Relaxed structures from a DFT study of the gas-phase reaction Ti(N(CH3)2)4 + SiH(NH2)3 → TiH(N(CH3)2)3 + Si(NH2)3(N(CH3)2); second reactant: a molecular model of a hydride on nitride, surface modeled: silicon nitride

They can include metastable forms and fragments. Learned potentials proposed many of the starting structures.

The reactants' complex (8 C, 31 H, 7 N, 1 Si and 1 Ti atoms, singlet), relaxed in ωB97X-D3(BJ):
48
pbc="F F F"
Ti 0.184 -0.01 0.394
C 2.767 -1.571 1.011
H 2.81 -2.513 1.597
H 2.72 -1.829 -0.056
H 3.728 -1.046 1.187
N 1.636 -0.757 1.398
C 1.676 -0.463 2.818
H 0.84 0.185 3.113
H 1.617 -1.385 3.43
H 2.616 0.057 3.095
C -2.214 0.223 -1.678
H -2.599 0.137 -2.709
H -2.561 1.177 -1.248
H -2.649 -0.588 -1.081
N -0.753 0.155 -1.644
C -0.177 1.18 -2.521
H -0.424 0.98 -3.58
H 0.914 1.194 -2.41
H -0.566 2.175 -2.261
C 2.078 2.298 0.713
H 2.759 1.454 0.879
H 2.108 2.955 1.606
H 2.464 2.892 -0.14
N 0.736 1.816 0.457
C -0.187 2.911 0.243
H -0.239 3.57 1.132
H -1.203 2.534 0.052
H 0.114 3.549 -0.611
C -2.51 -0.867 1.604
H -2.44 -1.658 0.848
H -2.566 -1.363 2.594
H -3.476 -0.343 1.452
N -1.391 0.046 1.53
C -1.538 1.06 2.56
H -2.463 1.656 2.419
H -0.686 1.752 2.562
H -1.603 0.602 3.568
N -0.323 -2.207 -0.347
H -1.145 -2.788 -0.257
H 0.452 -2.667 0.111
Si 0.01 -1.473 -1.924
H 1.218 -0.67 -0.997
N -1.171 -2.358 -2.892
H -1.294 -2.088 -3.858
H -2.072 -2.596 -2.504
N 1.311 -1.676 -3.02
H 2.232 -1.312 -2.853
H 1.257 -2.332 -3.783
